Relaxed structures from a DFT study of Cr(CO)6 adsorbed on a free monolayer of MoS2

They can include metastable forms and reference structures, such as a clean host or a free molecule. Learned potentials proposed many of the starting structures, and made any amorphous part.

A slab (C6CrMo16O6S32), relaxed in r2SCAN+rVV10 with the first atom held:
61
Lattice="12.6927 0 0 -6.3464 10.9922 0 0 0 24" pbc="T T F"
S 1.587 0.916 5
S 4.759 0.918 4.996
S 7.933 0.918 4.996
S 11.107 0.918 4.996
S -0.001 3.663 4.996
S 3.175 3.663 4.996
S 6.347 3.665 4.997
S 9.519 3.665 4.997
S -1.588 6.412 4.996
S 1.587 6.413 4.993
S 4.761 6.412 4.996
S 7.933 6.412 4.997
S -3.175 9.161 4.996
S 0 9.161 4.993
S 3.173 9.161 4.994
S 6.349 9.161 4.997
Mo 1.587 4.582 6.547
Mo 0 7.329 6.549
Mo 3.174 7.329 6.55
Mo -1.586 10.076 6.548
Mo 1.587 10.077 6.55
Mo 4.76 10.076 6.548
Mo 0 1.833 6.555
Mo 3.174 1.833 6.555
Mo 6.347 1.833 6.552
Mo 9.52 1.833 6.552
Mo -1.587 4.581 6.552
Mo 4.76 4.581 6.552
Mo 7.933 4.581 6.554
Mo -3.173 7.329 6.552
Mo 6.347 7.329 6.552
Mo -4.76 10.076 6.556
S 1.587 0.917 8.114
S 4.762 0.913 8.106
S 7.933 0.916 8.107
S 11.105 0.913 8.106
S 0.002 3.669 8.105
S 3.171 3.669 8.105
S 6.346 3.664 8.109
S 9.521 3.664 8.109
S -1.585 6.413 8.107
S 1.587 6.413 8.104
S 4.759 6.413 8.107
S 7.933 6.413 8.109
S -3.169 9.161 8.106
S 0 9.161 8.105
S 3.173 9.161 8.105
S 6.343 9.161 8.106
O -0.594 2.201 11.113
O 3.775 2.207 11.113
O -4.752 9.416 11.117
C 0.238 1.724 11.735
C 2.945 1.728 11.735
C -4.752 10.376 11.738
Cr 1.593 0.947 12.81
C 0.257 0.176 13.909
C 2.931 0.18 13.909
C 1.59 2.492 13.905
O 1.589 3.422 14.567
O -2.609 10.712 14.572
O 5.799 10.704 14.573

A slab (C6CrMo16O6S32), relaxed in r2SCAN+rVV10 with the first atom held:
61
Lattice="12.6927 0 0 -6.3464 10.9922 0 0 0 24" pbc="T T F"
S 1.587 0.916 5
S 4.76 0.915 4.998
S 7.934 0.913 4.998
S 11.108 0.915 4.999
S 0.002 3.663 4.999
S 3.173 3.663 4.998
S 6.347 3.663 4.995
S 9.521 3.663 4.996
S -1.584 6.412 4.998
S 1.587 6.411 5.002
S 4.758 6.412 4.997
S 7.934 6.411 4.995
S -3.172 9.161 4.998
S 0.001 9.159 5.002
S 3.174 9.16 5.002
S 6.347 9.161 4.998
Mo 0 1.832 6.555
Mo 3.175 1.832 6.554
Mo 6.347 1.832 6.551
Mo 9.52 1.832 6.552
Mo -1.586 4.579 6.552
Mo 1.587 4.579 6.556
Mo 4.761 4.58 6.551
Mo 7.934 4.579 6.551
Mo -3.173 7.327 6.551
Mo 0.001 7.327 6.556
Mo 3.174 7.327 6.556
Mo 6.347 7.327 6.55
Mo -4.759 10.075 6.554
Mo -1.586 10.076 6.556
Mo 1.587 10.075 6.556
Mo 4.761 10.076 6.556
S 1.588 0.915 8.113
S 4.763 0.918 8.108
S 7.934 0.917 8.109
S 11.104 0.918 8.109
S -0.003 3.664 8.109
S 3.178 3.664 8.108
S 6.348 3.664 8.107
S 9.52 3.664 8.107
S -1.588 6.411 8.109
S 1.587 6.411 8.113
S 4.762 6.41 8.108
S 7.934 6.411 8.106
S -3.174 9.155 8.107
S 0 9.16 8.113
S 3.175 9.16 8.113
S 6.349 9.155 8.107
O 1.608 3.375 11.114
O -2.538 10.602 11.09
O 5.773 10.609 11.101
C 0.264 0.083 11.723
C 2.975 0.08 11.714
C 1.615 2.416 11.734
Cr 1.624 0.848 12.799
C 0.294 1.607 13.913
C 2.967 1.611 13.896
C -4.716 10.281 13.876
O -4.712 9.342 14.524
O -0.508 2.064 14.587
O 3.777 2.069 14.557

A slab (C6CrMo16O6S32), relaxed in r2SCAN+rVV10 with the first atom held:
61
Lattice="12.6927 0 0 -6.3464 10.9922 0 0 0 24" pbc="T T F"
S 1.587 0.916 5
S 4.759 0.917 5.004
S 7.932 0.915 5.005
S 11.103 0.914 5.002
S -0.002 3.663 5.001
S 3.173 3.663 5.001
S 6.347 3.662 5.003
S 9.519 3.663 5.004
S -1.588 6.41 5
S 1.585 6.412 5.001
S 4.758 6.412 5
S 7.932 6.41 5
S -3.173 9.16 5
S -0.001 9.162 5.003
S 3.171 9.159 5.004
S 6.344 9.16 5
Mo -0.001 1.829 6.554
Mo 3.171 1.832 6.559
Mo 6.345 1.831 6.56
Mo 9.519 1.832 6.56
Mo -1.587 4.58 6.559
Mo 1.585 4.579 6.554
Mo 4.76 4.581 6.555
Mo 7.933 4.579 6.559
Mo -3.175 7.328 6.555
Mo -0.003 7.328 6.555
Mo 3.172 7.327 6.559
Mo 6.345 7.327 6.555
Mo -4.761 10.075 6.554
Mo -1.588 10.076 6.559
Mo 1.586 10.075 6.56
Mo 4.758 10.075 6.558
S 1.583 0.912 8.109
S 4.757 0.916 8.116
S 7.932 0.915 8.116
S 11.107 0.915 8.113
S 0.002 3.659 8.11
S 3.173 3.668 8.111
S 6.345 3.665 8.114
S 9.52 3.664 8.116
S -1.589 6.415 8.11
S 1.58 6.41 8.11
S 4.762 6.411 8.11
S 7.932 6.413 8.112
S -3.176 9.159 8.111
S -0.003 9.158 8.114
S 3.172 9.158 8.116
S 6.346 9.159 8.111
O 2.5 2.182 11.098
O -0.936 4.94 11.102
O 3.165 6.519 11.116
C 2.142 3.081 11.705
C 0.021 4.787 11.707
C 2.556 5.764 11.718
Cr 1.568 4.537 12.775
C 0.596 3.328 13.86
C 3.09 4.294 13.876
C 1.007 5.97 13.88
O 0.01 2.598 14.515
O 4.008 4.147 14.54
O 0.668 6.833 14.546

A slab (C6CrMo16O6S32), relaxed in r2SCAN+rVV10 with the first atom held:
61
Lattice="12.6927 0 0 -6.3464 10.9922 0 0 0 24" pbc="T T F"
S 1.587 0.916 5
S 4.762 0.917 4.997
S 7.936 0.919 4.998
S 11.109 0.918 5.001
S 0.003 3.665 5
S 3.176 3.666 4.997
S 6.348 3.666 4.998
S 9.522 3.666 4.998
S -1.586 6.413 5
S 1.589 6.416 4.999
S 4.762 6.415 5.001
S 7.934 6.415 5.001
S -3.172 9.161 5.001
S 0.002 9.162 4.997
S 3.178 9.162 5
S 6.348 9.162 5.002
Mo 0.003 1.834 6.556
Mo 3.175 1.833 6.552
Mo 6.349 1.834 6.553
Mo 9.522 1.834 6.555
Mo -1.584 4.58 6.554
Mo 1.59 4.583 6.554
Mo 4.762 4.582 6.554
Mo 7.935 4.582 6.553
Mo -3.171 7.329 6.557
Mo 0.001 7.331 6.554
Mo 3.175 7.331 6.556
Mo 6.348 7.33 6.557
Mo -4.757 10.077 6.557
Mo -1.584 10.078 6.554
Mo 1.589 10.079 6.552
Mo 4.763 10.079 6.557
S 1.59 0.918 8.111
S 4.762 0.918 8.109
S 7.935 0.918 8.109
S 11.108 0.919 8.112
S 0.007 3.667 8.109
S 3.176 3.662 8.107
S 6.348 3.665 8.109
S 9.519 3.666 8.108
S -1.585 6.41 8.11
S 1.585 6.417 8.109
S 4.761 6.413 8.112
S 7.935 6.412 8.112
S -3.169 9.162 8.112
S 0.004 9.165 8.106
S 3.174 9.163 8.111
S 6.349 9.162 8.113
O -1.548 3.569 11.127
O 2.577 5.12 11.085
O -0.849 7.883 11.104
C -0.923 4.314 11.727
C 1.624 5.273 11.696
C -0.489 6.985 11.711
Cr 0.088 5.527 12.777
C 0.652 4.086 13.87
C -1.417 5.778 13.9
C 1.079 6.731 13.851
O 0.994 3.218 14.529
O 1.677 7.459 14.498
O -2.323 5.928 14.579
